Relaxed structures: P-3m1 PdTe2(0001) on Cmc21 Y3GaO6(110)

8 cells of PdTe2(0001) on 3 of Y3GaO6(110), with [1-100] along [1-10]; the film is strained by +0.7% and −0.2% in the plane and −0.1% along its normal. The learned potential PET-MAD placed the film on the substrate, for up to three pairs of terminations. DFT then relaxed up to 6 Å on each side of the interface, with the rest of the substrate held and the rest of the film rigid, and the same atoms of each slab alone.

The interface (18 Ga, 108 O, 24 Pd, 48 Te and 54 Y atoms), relaxed in r2SCAN+rVV10:
252
Lattice="0 7.0733 0 -16.1875 0 0 0 0 50.4" pbc="T T F"
O -14.675 6.769 7.475
O -9.279 6.769 7.475
O -3.883 6.769 7.475
O -14.815 2.819 7.717
O -9.419 2.819 7.717
O -4.023 2.819 7.717
Y -13.932 4.748 7.755
Y -8.536 4.748 7.755
Y -3.14 4.748 7.755
Ga -13.982 1.254 8.207
Ga -8.586 1.254 8.207
Ga -3.191 1.254 8.207
O -12.195 1.378 8.537
O -6.8 1.378 8.537
O -1.404 1.378 8.537
O -12.258 4.736 9.02
O -6.862 4.736 9.02
O -1.466 4.736 9.02
Y -11.012 6.663 9.132
Y -5.616 6.663 9.132
Y -0.22 6.663 9.132
O -15.011 4.93 9.578
O -9.615 4.93 9.578
O -4.22 4.93 9.578
Y -10.835 3.001 9.665
Y -5.439 3.001 9.665
Y -0.043 3.001 9.665
O -14.919 1.089 9.896
O -9.523 1.089 9.896
O -4.128 1.089 9.896
O -12.194 6.801 11.028
O -6.798 6.801 11.028
O -1.402 6.801 11.028
Y -13.498 4.803 11.193
Y -8.102 4.803 11.193
Y -2.706 4.803 11.193
O -12.27 2.923 11.402
O -6.875 2.923 11.402
O -1.479 2.923 11.402
O -14.973 3.186 11.701
O -9.578 3.186 11.701
O -4.182 3.186 11.701
Y -13.752 1.34 11.802
Y -8.356 1.34 11.802
Y -2.96 1.34 11.802
O -14.792 6.394 12.417
O -9.396 6.394 12.417
O -4 6.394 12.417
Ga -11.21 6.576 12.579
Ga -5.814 6.576 12.579
Ga -0.419 6.576 12.579
O -12.179 5.096 13.183
O -6.783 5.096 13.183
O -1.387 5.096 13.183
Y -11.042 3.146 13.306
Y -5.646 3.146 13.306
Y -0.25 3.146 13.306
O -11.987 0.837 13.643
O -6.591 0.837 13.643
O -1.195 0.837 13.643
O -14.685 1.512 14.181
O -9.289 1.512 14.181
O -3.893 1.512 14.181
Y -13.74 6.276 14.517
Y -8.344 6.276 14.517
Y -2.948 6.276 14.517
O -14.877 4.327 14.641
O -9.481 4.327 14.641
O -4.085 4.327 14.641
Ga -13.908 2.847 15.245
Ga -8.512 2.847 15.245
Ga -3.117 2.847 15.245
O -12.088 3.04 15.399
O -6.692 3.04 15.399
O -1.296 3.04 15.399
Y -11.042 1.023 15.969
Y -5.646 1.023 15.969
Y -0.25 1.023 15.969
O -12.27 6.235 16.137
O -6.874 6.235 16.137
O -1.478 6.235 16.137
O -14.968 6.527 16.37
O -9.572 6.527 16.37
O -4.176 6.527 16.37
Y -10.792 4.613 16.653
Y -5.396 4.613 16.653
Y 0 4.613 16.653
O -14.877 2.587 16.823
O -9.481 2.587 16.823
O -4.085 2.587 16.823
O -12.179 1.337 17.897
O -6.783 1.337 17.897
O -1.387 1.337 17.897
Y -13.489 6.385 18.066
Y -8.094 6.385 18.066
Y -2.698 6.385 18.066
O -12.27 4.471 18.35
O -6.874 4.471 18.35
O -1.478 4.471 18.35
O -14.968 4.762 18.582
O -9.572 4.762 18.582
O -4.176 4.762 18.582
Y -13.74 2.901 18.751
Y -8.344 2.901 18.751
Y -2.948 2.901 18.751
O -14.786 0.884 19.321
O -9.39 0.884 19.321
O -3.994 0.884 19.321
Ga -11.21 1.077 19.475
Ga -5.814 1.077 19.475
Ga -0.419 1.077 19.475
O -12.179 6.67 20.079
O -6.783 6.67 20.079
O -1.387 6.67 20.079
Y -11.042 4.721 20.202
Y -5.646 4.721 20.202
Y -0.25 4.721 20.202
O -11.987 2.412 20.539
O -6.591 2.412 20.539
O -1.195 2.412 20.539
O -14.685 3.087 21.077
O -9.289 3.087 21.077
O -3.893 3.087 21.077
Y -13.74 0.778 21.413
Y -8.344 0.778 21.413
Y -2.948 0.778 21.413
O -14.877 5.902 21.537
O -9.481 5.902 21.537
O -4.085 5.902 21.537
Ga -13.906 4.426 22.115
Ga -8.509 4.424 22.117
Ga -3.113 4.425 22.114
O -12.092 4.608 22.295
O -6.695 4.609 22.296
O -1.3 4.607 22.299
Y -11.044 2.585 22.896
Y -5.649 2.584 22.898
Y -0.255 2.579 22.886
O -12.273 0.743 23.02
O -6.875 0.74 23.02
O -1.482 0.734 23.025
O -14.969 0.999 23.307
O -9.57 1.002 23.304
O -4.172 1.001 23.306
Y -10.794 6.193 23.523
Y -5.399 6.192 23.529
Y -0.007 6.187 23.543
O -14.884 4.185 23.678
O -9.484 4.191 23.68
O -4.085 4.187 23.678
O -12.207 2.85 24.801
O -1.409 2.847 24.796
O -6.808 2.854 24.799
Y -13.528 0.918 25.038
Y -8.119 0.92 25.041
Y -2.729 0.911 25.042
O -12.326 6.057 25.127
O -6.912 6.064 25.148
O -1.514 6.058 25.168
Y -13.71 4.349 25.564
Y -8.297 4.349 25.572
Y -2.908 4.346 25.564
O -4.16 6.256 25.644
O -14.971 6.259 25.667
O -9.565 6.261 25.655
O -14.851 2.534 26.175
O -9.467 2.539 26.172
O -4.067 2.535 26.167
Ga -0.454 2.657 26.443
Ga -11.257 2.663 26.462
Ga -5.86 2.673 26.473
O -12.107 1.117 26.982
O -6.697 1.113 26.958
O -1.295 1.118 26.987
Y -11.217 6.251 26.952
Y -5.796 6.254 26.972
Y -0.412 6.253 27.015
O -11.973 4.196 27.247
O -6.569 4.213 27.235
O -1.165 4.185 27.247
Te -0.657 2.921 29.822
Te -14.783 6.467 29.805
Te -2.753 6.484 29.779
Te -12.787 2.936 29.852
Te -4.722 2.928 29.864
Te -8.748 2.953 29.909
Te -6.759 6.497 30.028
Te -10.711 6.488 30.052
Pd -0.668 5.267 31.134
Pd -14.822 1.74 31.199
Pd -2.686 1.739 31.182
Pd -12.796 5.251 31.237
Pd -10.772 1.779 31.295
Pd -6.723 1.771 31.294
Pd -4.698 5.267 31.251
Pd -8.734 5.256 31.356
Te -0.671 0.525 32.519
Te -14.851 4.05 32.496
Te -2.654 4.061 32.52
Te -12.813 0.551 32.618
Te -4.681 0.551 32.6
Te -10.797 4.07 32.632
Te -6.691 4.077 32.643
Te -8.74 0.586 32.697
Te -12.794 2.903 35.063
Te -8.747 2.903 35.063
Te -4.7 2.903 35.063
Te -0.653 2.903 35.063
Te -14.818 6.439 35.063
Te -10.771 6.439 35.063
Te -6.724 6.439 35.063
Te -2.677 6.439 35.063
Pd -14.818 1.719 36.424
Pd -10.771 1.719 36.424
Pd -6.724 1.719 36.424
Pd -2.677 1.719 36.424
Pd -12.794 5.256 36.424
Pd -8.747 5.256 36.424
Pd -4.7 5.256 36.424
Pd -0.653 5.256 36.424
Te -12.794 0.536 37.786
Te -8.747 0.536 37.786
Te -4.7 0.536 37.786
Te -0.653 0.536 37.786
Te -14.818 4.072 37.786
Te -10.771 4.072 37.786
Te -6.724 4.072 37.786
Te -2.677 4.072 37.786
Te -12.797 2.88 40.241
Te -8.75 2.88 40.241
Te -4.704 2.88 40.241
Te -0.657 2.88 40.241
Te -14.821 6.417 40.241
Te -10.774 6.417 40.241
Te -6.727 6.417 40.241
Te -2.68 6.417 40.241
Pd -14.819 1.694 41.579
Pd -10.772 1.694 41.579
Pd -6.725 1.694 41.579
Pd -2.679 1.694 41.579
Pd -12.796 5.231 41.579
Pd -8.749 5.231 41.579
Pd -4.702 5.231 41.579
Pd -0.655 5.231 41.579
Te -12.796 0.506 42.942
Te -8.749 0.506 42.942
Te -4.702 0.506 42.942
Te -0.655 0.506 42.942
Te -14.82 4.043 42.942
Te -10.773 4.043 42.942
Te -6.726 4.043 42.942
Te -2.679 4.043 42.942

The strained slab of P-3m1 PdTe2(0001) alone (24 Pd and 48 Te atoms), relaxed in r2SCAN+rVV10:
72
Lattice="0 7.0733 0 -16.1875 0 0 0 0 26.88" pbc="T T F"
Te -12.799 2.892 6.926
Te -8.752 2.893 6.926
Te -4.706 2.893 6.927
Te -0.658 2.892 6.928
Te -14.822 6.43 6.925
Te -10.775 6.429 6.925
Te -6.729 6.428 6.925
Te -2.682 6.428 6.923
Pd -14.822 1.704 8.287
Pd -10.776 1.704 8.289
Pd -6.729 1.702 8.288
Pd -2.682 1.703 8.286
Pd -12.799 5.241 8.286
Pd -8.753 5.242 8.287
Pd -4.706 5.242 8.286
Pd -0.658 5.242 8.285
Te -12.8 0.519 9.625
Te -8.754 0.519 9.626
Te -4.705 0.519 9.624
Te -0.659 0.52 9.623
Te -14.824 4.057 9.622
Te -10.777 4.057 9.624
Te -6.73 4.056 9.623
Te -2.682 4.057 9.621
Te -12.796 2.863 12.078
Te -8.749 2.863 12.078
Te -4.702 2.863 12.078
Te -0.655 2.863 12.078
Te -14.819 6.4 12.078
Te -10.773 6.4 12.078
Te -6.726 6.4 12.078
Te -2.679 6.4 12.078
Pd -14.819 1.68 13.44
Pd -10.773 1.68 13.44
Pd -6.726 1.68 13.44
Pd -2.679 1.68 13.44
Pd -12.796 5.216 13.44
Pd -8.749 5.216 13.44
Pd -4.702 5.216 13.44
Pd -0.655 5.216 13.44
Te -12.796 0.496 14.801
Te -8.749 0.496 14.801
Te -4.702 0.496 14.801
Te -0.655 0.496 14.801
Te -14.819 4.033 14.801
Te -10.773 4.033 14.801
Te -6.726 4.033 14.801
Te -2.679 4.033 14.801
Te -12.799 2.84 17.256
Te -8.752 2.84 17.256
Te -4.705 2.84 17.256
Te -0.659 2.84 17.256
Te -14.823 6.377 17.256
Te -10.776 6.377 17.256
Te -6.729 6.377 17.256
Te -2.682 6.377 17.256
Pd -14.821 1.655 18.595
Pd -10.774 1.655 18.595
Pd -6.728 1.655 18.595
Pd -2.681 1.655 18.595
Pd -12.798 5.191 18.595
Pd -8.751 5.191 18.595
Pd -4.704 5.191 18.595
Pd -0.657 5.191 18.595
Te -12.798 0.466 19.957
Te -8.751 0.466 19.957
Te -4.704 0.466 19.957
Te -0.657 0.466 19.957
Te -14.822 4.003 19.957
Te -10.775 4.003 19.957
Te -6.728 4.003 19.957
Te -2.681 4.003 19.957
